Relaxed point defects in Hf3GaC2 (P63/mmc)

Each is one defect in a periodic cell, named by the atoms that it adds and removes. Nearby atoms may have rearranged, and its site needn't be the most stable one. Unless it was free, the lattice is the bulk crystal's, which may come from another functional.

Cr in place of one Hf atom (C36CrGa18Hf53), relaxed in PBEsol:
108
Lattice="-9.8022 0 0 4.9011 -8.4889 0 0 0 19.1173" pbc="T T T"
Hf -4.901 -8.483 0.016
Hf -1.652 -8.479 0.032
Hf 1.652 -8.479 0.032
Hf -6.529 -5.662 0.016
Hf -3.273 -5.662 0.016
Hf 0 -5.655 0.028
Hf -4.901 -2.85 0.032
Hf -1.63 -2.832 0.028
Hf 1.63 -2.832 0.028
C -3.328 -7.511 1.401
C 0 -7.536 1.408
C 3.328 -7.511 1.401
C -4.901 -4.786 1.401
C -1.641 -4.72 1.398
C 1.641 -4.72 1.398
C -6.543 -1.891 1.408
C -3.259 -1.891 1.408
C 0 -1.879 1.398
Cr -4.901 -6.602 2.306
Hf -1.662 -6.599 2.571
Hf 1.662 -6.599 2.571
Hf -6.524 -3.799 2.571
Hf -3.278 -3.799 2.571
Hf 0 -3.773 2.569
Hf -8.186 -0.921 2.571
Hf -4.901 -0.943 2.554
Hf -1.617 -0.921 2.571
Ga -4.901 -8.3 4.702
Ga -6.371 -5.754 4.702
Ga -3.431 -5.754 4.702
Ga 0 -5.679 4.771
Ga -8.152 -2.82 4.771
Ga -4.901 -2.819 4.781
Ga -1.65 -2.82 4.771
Ga -6.526 -0.005 4.781
Ga -3.276 -0.005 4.781
Hf -4.901 -6.602 7.046
Hf -1.64 -6.606 6.989
Hf 1.64 -6.606 6.989
Hf -6.529 -3.777 6.989
Hf -3.273 -3.777 6.989
Hf 0 -3.773 6.996
Hf -8.169 -0.936 6.989
Hf -4.901 -0.943 7.004
Hf -1.633 -0.936 6.989
C -3.261 -7.549 8.179
C 0 -7.541 8.163
C 3.261 -7.549 8.179
C -4.901 -4.709 8.179
C -1.635 -4.717 8.158
C 1.635 -4.717 8.158
C -6.539 -1.889 8.163
C -3.264 -1.889 8.163
C 0 -1.885 8.158
Hf 0 -5.659 9.541
Hf -4.901 -2.828 9.545
Hf -1.634 -2.83 9.541
Hf 1.634 -2.83 9.541
Hf -6.534 -0.001 9.545
Hf -3.269 -0.001 9.545
Hf -3.264 -5.657 9.551
Hf 3.264 -5.657 9.551
Hf 0 -0.004 9.551
C -4.901 -6.602 10.929
C -1.633 -6.603 10.923
C 1.633 -6.603 10.923
C -6.535 -3.772 10.923
C -3.267 -3.772 10.923
C 0 -3.773 10.919
C -8.168 -0.944 10.923
C -4.901 -0.943 10.924
C -1.634 -0.944 10.923
Hf -3.266 -7.547 12.095
Hf 0 -7.545 12.093
Hf 3.266 -7.547 12.095
Hf -4.901 -4.714 12.095
Hf -1.632 -4.715 12.091
Hf 1.632 -4.715 12.091
Hf -6.535 -1.887 12.093
Hf -3.267 -1.887 12.093
Hf 0 -1.889 12.091
Ga -3.262 -5.656 14.341
Ga 0 -5.662 14.343
Ga 3.262 -5.656 14.341
Ga -8.166 -2.828 14.343
Ga -4.901 -2.819 14.345
Ga -1.636 -2.828 14.343
Ga -6.526 -0.005 14.345
Ga -3.276 -0.005 14.345
Ga 0 -0.006 14.341
Hf -3.268 -7.545 16.588
Hf 0 -7.547 16.604
Hf 3.268 -7.545 16.588
Hf -4.901 -4.717 16.588
Hf -1.635 -4.717 16.593
Hf 1.635 -4.717 16.593
Hf -6.533 -1.886 16.604
Hf -3.269 -1.886 16.604
Hf 0 -1.885 16.593
C -4.901 -6.602 17.743
C -1.633 -6.603 17.762
C 1.633 -6.603 17.762
C -6.535 -3.772 17.762
C -3.268 -3.772 17.762
C 0 -3.773 17.763
C -8.168 -0.943 17.762
C -4.901 -0.943 17.784
C -1.634 -0.943 17.762

Cr in place of one Ga atom (C36CrGa17Hf54, net moment 3.4 μB), relaxed in PBEsol:
108
Lattice="-9.8022 0 0 4.9011 -8.4889 0 0 0 19.1173" pbc="T T T"
Hf 0.002 -5.658 0.002
Hf -4.899 -2.828 0.008
C -3.262 -7.543 1.346
C 3.266 -7.542 1.346
C 0.002 -1.889 1.346
C 0.002 -7.546 1.381
C -4.899 -4.712 1.382
C -1.632 -4.714 1.381
C 1.637 -4.714 1.381
C -6.53 -1.886 1.382
C -3.267 -1.886 1.382
Hf -4.899 -6.612 2.52
Hf -1.64 -6.606 2.541
Hf 1.645 -6.606 2.541
Hf 0.002 -3.761 2.541
Hf -8.175 -0.936 2.52
Hf -1.622 -0.936 2.52
Hf -6.54 -3.776 2.564
Hf -3.258 -3.776 2.564
Hf -4.899 -0.933 2.564
Cr -4.899 -8.488 4.78
Ga -1.768 -8.473 4.78
Ga 1.773 -8.475 4.78
Ga -3.321 -5.783 4.78
Ga 3.325 -5.782 4.78
Ga 0.001 -5.659 4.78
Ga -4.898 -2.828 4.78
Ga -1.552 -2.716 4.78
Ga 1.556 -2.719 4.78
Hf -4.899 -6.612 7.04
Hf -1.64 -6.606 7.019
Hf 1.645 -6.606 7.019
Hf -6.54 -3.776 6.996
Hf -3.258 -3.776 6.996
Hf 0.002 -3.761 7.019
Hf -8.175 -0.937 7.04
Hf -4.899 -0.933 6.996
Hf -1.622 -0.937 7.04
C -3.262 -7.543 8.215
C 0.002 -7.546 8.179
C 3.266 -7.542 8.215
C -4.899 -4.712 8.178
C -1.632 -4.714 8.179
C 1.637 -4.714 8.179
C -6.53 -1.886 8.178
C -3.267 -1.886 8.178
C 0.002 -1.889 8.215
Hf -4.899 -8.488 9.581
Hf -6.534 -5.654 9.562
Hf -3.264 -5.654 9.563
Hf 0.002 -5.658 9.558
Hf -8.163 -2.831 9.562
Hf -4.899 -2.828 9.552
Hf -1.634 -2.831 9.562
Hf -6.529 0 9.563
Hf -3.269 0 9.562
C -4.899 -6.599 10.942
C -1.631 -6.601 10.937
C 1.635 -6.601 10.937
C -6.531 -3.771 10.935
C -3.266 -3.771 10.935
C 0.002 -3.772 10.937
C -8.164 -0.943 10.942
C -4.899 -0.943 10.935
C -1.633 -0.943 10.942
Hf -3.264 -7.544 12.108
Hf 0.002 -7.544 12.102
Hf 3.268 -7.544 12.108
Hf -4.899 -4.712 12.104
Hf -1.631 -4.715 12.102
Hf 1.636 -4.715 12.102
Hf -6.53 -1.886 12.104
Hf -3.267 -1.886 12.104
Hf 0.002 -1.887 12.108
Ga -4.899 -8.488 14.339
Ga -6.532 -5.653 14.339
Ga -3.266 -5.653 14.339
Ga 0.002 -5.658 14.339
Ga -8.161 -2.83 14.339
Ga -4.899 -2.828 14.339
Ga -1.636 -2.831 14.339
Ga -6.528 -0.002 14.339
Ga -3.269 -0.002 14.339
Hf -3.264 -7.544 16.57
Hf 0.002 -7.544 16.575
Hf 3.268 -7.544 16.57
Hf -4.899 -4.712 16.573
Hf -1.631 -4.715 16.575
Hf 1.636 -4.715 16.575
Hf -6.53 -1.886 16.573
Hf -3.267 -1.886 16.573
Hf 0.002 -1.887 16.57
C -4.899 -6.599 17.736
C -1.631 -6.601 17.741
C 1.635 -6.601 17.741
C -6.531 -3.771 17.742
C -3.266 -3.771 17.742
C 0.002 -3.772 17.741
C -8.164 -0.943 17.736
C -4.899 -0.943 17.742
C -1.633 -0.943 17.736
Hf -4.899 -8.488 19.097
Hf -6.534 -5.654 19.115
Hf -3.264 -5.654 19.115
Hf -8.163 -2.831 19.115
Hf -1.634 -2.831 19.115
Hf -6.529 0 19.115
Hf -3.269 0 19.115

Cr in place of one C atom (C35CrGa18Hf54, net moment 1.1 μB), relaxed in PBEsol:
108
Lattice="-9.8022 0 0 4.9011 -8.4889 0 0 0 19.1173" pbc="T T T"
Hf 4.894 -8.488 -0.001
Hf 0.006 -5.66 0.002
Hf -3.27 -5.649 -0.001
Hf -8.163 -2.831 0.002
Hf -6.517 -0.007 0.004
C -3.264 -7.545 1.368
C 0.006 -7.547 1.368
C 3.268 -7.544 1.366
C -4.9 -4.713 1.366
C -1.63 -4.714 1.368
C 1.639 -4.716 1.373
C -6.528 -1.887 1.368
C -3.262 -1.887 1.358
C 0.002 -1.887 1.368
Hf -4.899 -6.601 2.53
Hf -1.631 -6.601 2.533
Hf 1.637 -6.604 2.532
Hf -6.529 -3.771 2.532
Hf -3.265 -3.77 2.53
Hf 0 -3.77 2.533
Hf -8.166 -0.942 2.533
Hf -4.892 -0.946 2.526
Hf -1.632 -0.942 2.53
Ga -4.879 -2.82 4.749
Ga -3.263 -0.02 4.749
Ga -4.902 -8.483 4.754
Ga -6.527 -5.661 4.752
Ga -3.271 -5.657 4.754
Ga -0.003 -5.658 4.756
Ga -8.169 -2.824 4.756
Ga -1.643 -2.822 4.756
Ga -6.526 -0.002 4.75
Hf -4.902 -6.599 6.982
Hf -1.628 -6.607 6.965
Hf 1.626 -6.608 6.965
Hf -6.532 -3.759 6.965
Hf -3.27 -3.764 6.976
Hf -0.008 -3.765 6.991
Hf -8.159 -0.942 6.965
Hf -4.891 -0.946 6.978
Hf -1.64 -0.942 6.976
C -3.268 -7.543 8.14
C 0.008 -7.544 8.138
C 1.635 -4.714 8.147
C -6.53 -1.89 8.138
C 3.271 -7.536 8.15
C -4.905 -4.72 8.15
C -1.644 -4.72 8.152
C -3.26 -1.888 8.154
C 0 -1.871 8.152
Hf -0.014 -5.663 9.518
Hf -3.236 -5.647 9.486
Hf 3.197 -5.616 9.476
Hf -8.17 -2.812 9.518
Hf -4.891 -2.839 9.528
Hf -1.635 -2.826 9.536
Hf -6.511 -0.011 9.482
Hf -3.252 -0.001 9.528
Hf 0.007 -0.029 9.486
C -1.667 -6.638 10.867
C 1.634 -6.594 10.881
C -6.54 -3.773 10.881
C -3.269 -3.803 10.883
C -0.014 -3.762 10.894
C -4.868 -0.96 10.889
C -8.152 -0.893 10.867
C -1.607 -0.923 10.883
Cr -3.089 -7.646 11.796
Hf -0.015 -7.553 12.031
Hf 1.609 -4.699 12.044
Hf -6.534 -1.866 12.031
Hf 3.258 -7.54 12.089
Hf -1.657 -4.775 12.055
Hf -4.908 -4.707 12.09
Hf -3.228 -1.907 12.11
Hf 0.042 -1.833 12.055
Hf -4.167 -7.026 13.989
Ga -1.788 -8.398 14.217
Ga 1.34 -8.48 14.299
Ga 0.137 -5.778 14.31
Ga 3.128 -5.576 14.326
Ga -3.261 -4.434 14.346
Ga -1.094 -3.139 14.294
Ga -7.996 -2.884 14.31
Ga -5.053 -2.578 14.299
Ga -1.059 -0.615 14.346
Hf -3.23 -1.905 16.497
Hf -3.246 -7.555 16.637
Hf -0.002 -7.545 16.576
Hf 3.271 -7.533 16.559
Hf -4.908 -4.722 16.559
Hf -1.619 -4.729 16.587
Hf 1.623 -4.707 16.576
Hf -6.534 -1.881 16.576
Hf 0.021 -1.888 16.587
C 1.628 -6.602 17.741
C -6.536 -3.764 17.741
C -3.264 -3.775 17.745
C -4.878 -0.954 17.721
C -1.628 -0.941 17.745
C -4.911 -6.594 17.759
C -1.626 -6.606 17.757
C 0.003 -3.772 17.757
C -8.159 -0.944 17.757
Hf 3.266 -5.656 19.107
Hf -4.889 -2.829 19.093
Hf -1.635 -2.826 19.102
Hf -3.26 -0.006 19.093
